Relaxed structures: Pm-3n V3Si(100) on Cmce Ba5Sb4(100)

4 cells of V3Si(100) on 1 of Ba5Sb4(100), with [001] along [010]; the film is strained by −2.6% and −3.0% in the plane and +2.2% along its normal. The learned potential PET-MAD placed the film on the substrate, for up to three pairs of terminations. DFT then relaxed up to 6 Å on each side of the interface, with the rest of the substrate held and the rest of the film rigid, and the same atoms of each slab alone.

The interface (30 Ba, 24 Sb, 20 Si and 60 V atoms), relaxed in r2SCAN+rVV10:
134
Lattice="9.0642 0 0 0 9.1066 0 0 0 50.4" pbc="T T F"
Sb 9.062 -0.001 6.861
Sb 4.533 4.553 6.865
Ba 2.857 1.688 7.753
Ba 7.39 2.866 7.76
Ba 1.677 6.245 7.755
Ba 6.205 7.418 7.76
Sb 5.549 1.024 10.259
Sb 1.018 3.528 10.256
Sb 8.053 5.58 10.258
Sb 3.52 8.085 10.263
Ba 4.533 4.554 10.351
Ba 9.063 9.105 10.35
Ba 2.992 1.511 12.898
Ba 7.524 3.042 12.898
Ba 1.54 6.064 12.898
Ba 6.072 7.596 12.898
Sb 0 0 13.834
Sb 4.532 4.553 13.834
Sb 4.532 0 15.664
Sb 0 4.553 15.664
Ba 7.524 1.511 16.599
Ba 2.992 3.042 16.599
Ba 6.072 6.064 16.599
Ba 1.54 7.596 16.599
Ba 4.532 0 19.202
Sb 1.024 1.03 19.202
Sb 5.556 3.524 19.202
Ba 0 4.553 19.202
Sb 3.509 5.583 19.202
Sb 8.041 8.077 19.202
Ba 7.524 1.511 21.804
Ba 2.992 3.042 21.804
Ba 6.072 6.064 21.804
Ba 1.54 7.596 21.804
Sb 4.532 0 22.74
Sb 0 4.553 22.74
Sb 0 0 24.57
Sb 4.532 4.553 24.57
Ba 2.992 1.511 25.506
Ba 7.524 3.042 25.506
Ba 1.54 6.064 25.506
Ba 6.072 7.596 25.506
Ba -0.001 0.003 27.99
Ba 4.531 4.556 27.99
Sb 5.59 1.053 28.115
Sb 1.058 3.505 28.115
Sb 8.004 5.607 28.115
Sb 3.473 8.059 28.115
Ba 3.025 1.659 30.555
Ba 7.556 2.906 30.555
Ba 1.504 6.213 30.554
Ba 6.038 7.459 30.555
Sb 9.062 0.007 31.563
Sb 4.529 4.56 31.563
V 6.711 0.066 33.089
V 2.179 4.508 33.089
V 6.88 4.619 33.089
V 2.347 9.061 33.089
V 9.061 1.168 34.117
V 4.529 3.405 34.118
V 4.529 5.721 34.117
V 9.061 7.958 34.118
Si 2.266 2.253 34.21
Si 6.798 2.32 34.21
Si 2.26 6.807 34.21
Si 6.792 6.873 34.209
V 4.528 1.068 34.269
V 9.061 3.505 34.269
V 9.062 5.621 34.269
V 4.53 8.059 34.269
V 6.829 0.031 35.283
V 2.297 4.542 35.283
V 6.761 4.584 35.283
V 2.229 9.096 35.283
Si 9.061 0.01 36.512
V 1.161 2.275 36.55
V 5.694 2.298 36.55
Si 4.529 4.563 36.512
V 1.163 6.848 36.55
V 5.696 6.833 36.55
Si 4.529 0.01 36.606
V 3.363 2.294 36.55
V 7.895 2.279 36.55
Si 9.061 4.564 36.606
V 3.366 6.829 36.55
V 7.897 6.851 36.55
V 2.238 0.012 37.744
V 6.82 0.009 37.744
V 2.288 4.565 37.744
V 6.77 4.562 37.744
V 4.529 1.125 38.942
V 9.061 1.125 38.942
Si 2.264 2.287 38.941
Si 6.796 2.287 38.941
V 4.529 3.448 38.94
V 9.061 3.448 38.94
V 4.529 5.679 38.942
V 9.061 5.679 38.942
Si 2.264 6.84 38.941
Si 6.796 6.84 38.941
V 4.529 8.001 38.94
V 9.061 8.001 38.94
V 2.266 0.009 40.136
V 6.798 0.009 40.136
V 2.266 4.563 40.136
V 6.798 4.563 40.136
Si 4.53 0.009 41.268
Si 9.062 0.009 41.268
V 1.138 2.285 41.291
V 3.392 2.286 41.295
V 5.67 2.285 41.291
V 7.924 2.286 41.295
Si 4.53 4.563 41.268
Si 9.062 4.563 41.268
V 1.138 6.839 41.291
V 3.392 6.839 41.295
V 5.67 6.839 41.291
V 7.924 6.839 41.295
V 2.266 0.011 42.569
V 6.798 0.011 42.569
V 2.266 4.564 42.569
V 6.798 4.564 42.569
V 4.53 1.024 43.588
V 9.062 1.024 43.588
Si 2.264 2.287 43.603
Si 6.796 2.287 43.603
V 4.53 3.548 43.586
V 9.063 3.548 43.586
V 4.53 5.577 43.588
V 9.062 5.577 43.588
Si 2.264 6.84 43.603
Si 6.796 6.84 43.603
V 4.53 8.101 43.586
V 9.063 8.101 43.586

The strained slab of Pm-3n V3Si(100) alone (20 Si and 60 V atoms), relaxed in r2SCAN+rVV10:
80
Lattice="9.0642 0 0 0 9.1066 0 0 0 24" pbc="T T F"
V 2.247 0.013 6.695
V 6.806 0.013 6.695
V 2.275 4.566 6.695
V 6.778 4.566 6.695
Si 2.261 2.289 7.828
Si 6.793 2.289 7.828
Si 2.261 6.843 7.828
Si 6.793 6.843 7.828
V 4.527 1.103 7.889
V 9.059 1.109 7.89
V 4.527 3.471 7.881
V 9.059 3.477 7.88
V 4.527 5.663 7.889
V 9.059 5.657 7.888
V 4.527 8.03 7.88
V 9.059 8.024 7.881
V 2.262 0.011 8.921
V 6.792 0.011 8.921
V 2.26 4.565 8.921
V 6.794 4.565 8.921
Si 4.527 0.013 10.23
Si 9.059 0.013 10.229
V 1.161 2.29 10.197
V 3.36 2.29 10.197
V 5.693 2.29 10.197
V 7.892 2.29 10.197
Si 4.527 4.566 10.229
Si 9.059 4.566 10.23
V 1.161 6.843 10.197
V 3.36 6.843 10.197
V 5.693 6.843 10.197
V 7.892 6.843 10.197
V 2.26 0.013 11.405
V 6.792 0.013 11.405
V 2.26 4.566 11.405
V 6.793 4.566 11.405
V 4.527 1.128 12.596
V 9.059 1.128 12.596
Si 2.262 2.29 12.595
Si 6.794 2.29 12.595
V 4.527 3.45 12.594
V 9.059 3.45 12.594
V 4.527 5.681 12.596
V 9.059 5.681 12.596
Si 2.262 6.843 12.595
Si 6.794 6.843 12.595
V 4.527 8.004 12.594
V 9.059 8.004 12.594
V 2.263 0.012 13.79
V 6.795 0.012 13.79
V 2.263 4.565 13.79
V 6.795 4.565 13.79
Si 4.528 0.012 14.922
Si 9.06 0.012 14.922
V 1.136 2.288 14.945
V 3.39 2.289 14.949
V 5.668 2.288 14.945
V 7.922 2.289 14.949
Si 4.528 4.565 14.922
Si 9.06 4.565 14.922
V 1.136 6.841 14.945
V 3.39 6.842 14.949
V 5.668 6.841 14.945
V 7.922 6.842 14.949
V 2.264 0.013 16.223
V 6.796 0.013 16.223
V 2.264 4.566 16.223
V 6.796 4.566 16.223
V 4.528 1.026 17.242
V 9.06 1.026 17.242
V 4.528 3.551 17.239
V 9.06 3.551 17.239
V 4.528 5.58 17.242
V 9.06 5.58 17.242
V 4.528 8.104 17.239
V 9.06 8.104 17.239
Si 2.262 2.29 17.257
Si 6.794 2.29 17.257
Si 2.262 6.843 17.257
Si 6.794 6.843 17.257

The interface (30 Ba, 24 Sb, 20 Si and 60 V atoms), relaxed in r2SCAN+rVV10:
134
Lattice="9.0642 0 0 0 9.1066 0 0 0 50.4" pbc="T T F"
Sb 9.062 -0.001 6.517
Sb 4.533 4.553 6.52
Ba 2.857 1.688 7.409
Ba 7.39 2.866 7.416
Ba 1.677 6.245 7.41
Ba 6.205 7.418 7.416
Sb 5.549 1.024 9.914
Sb 1.018 3.528 9.912
Sb 8.053 5.58 9.914
Sb 3.52 8.085 9.919
Ba 4.533 4.554 10.007
Ba 9.063 9.105 10.006
Ba 2.992 1.511 12.554
Ba 7.524 3.042 12.554
Ba 1.54 6.064 12.554
Ba 6.072 7.596 12.554
Sb 0 0 13.489
Sb 4.532 4.553 13.489
Sb 4.532 0 15.319
Sb 0 4.553 15.319
Ba 7.524 1.511 16.255
Ba 2.992 3.042 16.255
Ba 6.072 6.064 16.255
Ba 1.54 7.596 16.255
Ba 4.532 0 18.857
Sb 1.024 1.03 18.857
Sb 5.556 3.524 18.857
Ba 0 4.553 18.857
Sb 3.509 5.583 18.857
Sb 8.041 8.077 18.857
Ba 7.524 1.511 21.46
Ba 2.992 3.042 21.46
Ba 6.072 6.064 21.46
Ba 1.54 7.596 21.46
Sb 4.532 0 22.395
Sb 0 4.553 22.395
Sb 0 0 24.226
Sb 4.532 4.553 24.226
Ba 2.992 1.511 25.161
Ba 7.524 3.042 25.161
Ba 1.54 6.064 25.161
Ba 6.072 7.596 25.161
Ba 0.001 -0.001 27.647
Ba 4.533 4.553 27.647
Sb 5.559 1.022 27.808
Sb 1.027 3.53 27.808
Sb 8.038 5.572 27.81
Sb 3.506 8.088 27.81
Ba 2.935 1.632 30.448
Ba 7.468 2.919 30.446
Ba 1.598 6.181 30.441
Ba 6.13 7.478 30.439
Sb 4.534 4.554 31.022
Sb 0.001 9.104 31.023
V 5.682 0.01 33.541
V 7.855 0.011 33.473
Si 0.021 2.288 33.507
Si 4.553 2.255 33.508
V 1.149 4.534 33.54
V 3.324 4.532 33.473
V 5.738 4.564 33.47
V 7.929 4.561 33.539
Si 4.516 6.842 33.505
Si 9.049 6.809 33.506
V 1.212 9.086 33.469
V 3.39 9.089 33.537
V 2.284 2.261 34.47
V 6.816 2.284 34.469
V 2.253 6.816 34.468
V 6.785 6.836 34.468
Si 6.799 -0.001 35.821
V 0.002 1.154 35.799
V 4.532 1.161 35.82
V 0 3.383 35.82
V 4.535 3.391 35.8
Si 2.267 4.545 35.821
Si 6.801 4.553 35.813
V 0.002 5.716 35.819
V 4.535 5.708 35.799
V 0.003 7.944 35.8
V 4.534 7.936 35.818
Si 2.269 9.098 35.815
V 2.27 2.267 36.987
V 6.802 2.278 36.986
V 2.267 6.825 36.986
V 6.799 6.826 36.986
Si 0.003 2.273 38.173
Si 4.535 2.272 38.174
V 1.16 4.549 38.17
V 3.383 4.55 38.165
V 5.688 4.549 38.159
V 7.908 4.55 38.167
Si 0.002 6.825 38.174
Si 4.534 6.826 38.173
V 1.156 9.103 38.16
V 3.376 9.102 38.168
V 5.692 9.103 38.17
V 7.914 9.102 38.164
V 2.269 2.273 39.372
V 6.801 2.273 39.372
V 2.269 6.826 39.372
V 6.801 6.826 39.372
Si 2.267 4.549 40.541
Si 6.799 4.549 40.541
Si 2.267 9.102 40.541
Si 6.799 9.102 40.541
V 0 1.149 40.554
V 4.532 1.149 40.554
V 0.001 3.395 40.556
V 4.533 3.395 40.556
V 0 5.703 40.554
V 4.532 5.703 40.554
V 0.001 7.948 40.556
V 4.533 7.948 40.556
V 2.267 2.272 41.823
V 6.799 2.272 41.823
V 2.267 6.825 41.823
V 6.799 6.825 41.823
Si 0 2.273 42.917
Si 4.532 2.273 42.917
V 1.207 4.547 42.903
V 3.328 4.549 42.901
V 5.739 4.547 42.903
V 7.86 4.549 42.901
Si 0 6.826 42.917
Si 4.532 6.826 42.917
V 1.207 9.101 42.903
V 3.328 9.102 42.901
V 5.739 9.101 42.903
V 7.86 9.102 42.901
V 2.263 2.274 44.048
V 6.795 2.274 44.048
V 2.263 6.827 44.048
V 6.795 6.827 44.048

The strained slab of Pm-3n V3Si(100) alone (20 Si and 60 V atoms), relaxed in r2SCAN+rVV10:
80
Lattice="9.0642 0 0 0 9.1066 0 0 0 24" pbc="T T F"
Si 0.007 2.272 6.631
Si 4.539 2.272 6.631
Si 0.007 6.826 6.631
Si 4.539 6.826 6.631
V 1.053 4.549 6.791
V 3.494 4.549 6.79
V 5.585 4.549 6.791
V 8.026 4.549 6.79
V 1.053 9.102 6.791
V 3.494 9.102 6.79
V 5.585 9.102 6.791
V 8.026 9.102 6.79
V 2.273 2.27 7.675
V 6.806 2.27 7.675
V 2.273 6.824 7.675
V 6.806 6.824 7.675
V 0.007 1.163 9.016
V 4.539 1.163 9.016
V 0.007 3.38 9.018
V 4.539 3.38 9.018
Si 2.274 4.548 9.041
Si 6.806 4.548 9.041
V 0.007 5.716 9.016
V 4.539 5.716 9.016
V 0.007 7.933 9.018
V 4.539 7.933 9.018
Si 2.274 9.101 9.041
Si 6.806 9.101 9.041
V 2.273 2.271 10.188
V 6.806 2.271 10.188
V 2.273 6.824 10.188
V 6.806 6.824 10.188
Si 0.008 2.271 11.383
Si 4.54 2.271 11.383
V 1.158 4.547 11.372
V 3.389 4.548 11.372
V 5.69 4.547 11.372
V 7.921 4.548 11.372
Si 0.008 6.824 11.383
Si 4.54 6.824 11.383
V 1.158 9.101 11.372
V 3.389 9.101 11.372
V 5.69 9.101 11.372
V 7.921 9.101 11.372
V 2.274 2.272 12.579
V 6.806 2.272 12.579
V 2.274 6.825 12.579
V 6.806 6.825 12.579
Si 2.272 4.548 13.748
Si 6.804 4.548 13.748
Si 2.272 9.101 13.748
Si 6.804 9.101 13.748
V 0.005 1.148 13.76
V 4.538 1.148 13.76
V 0.006 3.393 13.763
V 4.538 3.393 13.763
V 0.005 5.701 13.76
V 4.538 5.701 13.76
V 0.006 7.947 13.763
V 4.538 7.947 13.763
V 2.272 2.271 15.029
V 6.805 2.271 15.029
V 2.272 6.824 15.029
V 6.805 6.824 15.029
Si 0.005 2.271 16.124
Si 4.537 2.271 16.124
V 1.212 4.546 16.11
V 3.333 4.547 16.108
V 5.744 4.546 16.11
V 7.866 4.547 16.108
Si 0.005 6.825 16.124
Si 4.537 6.825 16.124
V 1.212 9.099 16.11
V 3.333 9.101 16.108
V 5.744 9.099 16.11
V 7.866 9.101 16.108
V 2.269 2.272 17.255
V 6.801 2.272 17.255
V 2.269 6.826 17.255
V 6.801 6.826 17.255
